Relaxed point defects in HgZn2O3 (Fdd2)

Each is one defect in a periodic cell, named by the atoms that it adds and removes. Nearby atoms may have rearranged, and its site needn't be the most stable one. Unless it was free, the lattice is the bulk crystal's, which may come from another functional.

One interstitial Li atom (Hg12LiO36Zn24), relaxed in r2SCAN with the lattice free:
73
Lattice="-0.0074 -0.0122 9.3464 10.2361 -0.0084 4.6652 -0.006 10.168 4.66" pbc="T T T"
Hg 1.753 1.621 2.378
O 1.536 3.569 3.51
O 5.122 0.257 3.604
Zn 3.46 -0.008 4.618
Zn 0.008 3.263 4.684
Zn 6.813 3.292 4.655
Hg 3.465 3.372 4.693
O 0.205 1.598 5.739
O 7.007 1.63 5.714
O 3.166 8.471 5.651
O 0.249 8.565 5.709
O 10.085 1.556 5.821
O 3.237 1.474 5.862
O 6.814 4.769 5.97
O 3.406 5.285 5.975
Hg 5.05 8.583 6.943
Hg 5.181 1.613 7.04
Zn 8.523 1.74 6.982
Zn 1.71 4.999 6.99
Zn 5.12 5.041 6.959
Zn 8.521 5.044 6.964
Zn 1.699 1.606 7.065
Zn 1.698 8.373 7.059
O 8.306 6.723 8.025
O 1.881 3.325 8.062
O 8.739 3.395 8.055
O 5.301 6.645 8.071
O 1.504 6.685 8.059
O 4.913 3.533 8.181
O 1.691 0.042 8.313
O 8.525 0.226 8.258
O 1.715 9.873 8.321
Zn 3.48 0.026 9.294
Zn 10.205 -0.009 9.268
Hg 6.873 3.457 9.319
Hg 3.428 6.535 9.256
Zn 6.792 6.815 9.32
Zn 6.799 10.143 9.3
Zn 3.375 3.316 9.368
Hg 0.048 3.507 9.371
Hg 10.062 6.476 9.352
O 3.587 1.636 10.401
O 6.651 8.482 10.374
O 3.699 8.555 10.407
O 6.656 1.523 10.456
O 6.806 5.325 10.623
O 10.214 4.726 10.69
O 3.355 4.802 10.694
O 0.004 5.357 10.683
Hg 1.706 8.488 11.151
Zn 5.131 1.735 11.648
Zn 5.11 5.042 11.642
Hg 8.541 8.534 11.603
Hg 8.564 1.589 11.665
Zn 8.477 5.027 11.655
Zn 1.691 5.158 11.743
Zn 5.165 8.373 11.685
O 5.297 3.391 12.721
O 4.943 6.699 12.718
O 8.355 3.492 12.841
O 8.68 6.616 12.765
O 1.825 6.786 12.868
O 5.145 9.873 12.963
Li 1.66 8.447 13.807
Zn 10.155 0.035 13.979
Hg 6.803 6.633 14.04
Zn 3.466 6.699 13.995
Zn 10.19 6.754 13.968
Zn 6.848 10.134 13.955
O 9.956 8.472 15.011
O 6.978 8.583 15.131
Zn 8.49 8.394 16.351
O 8.498 9.88 17.638
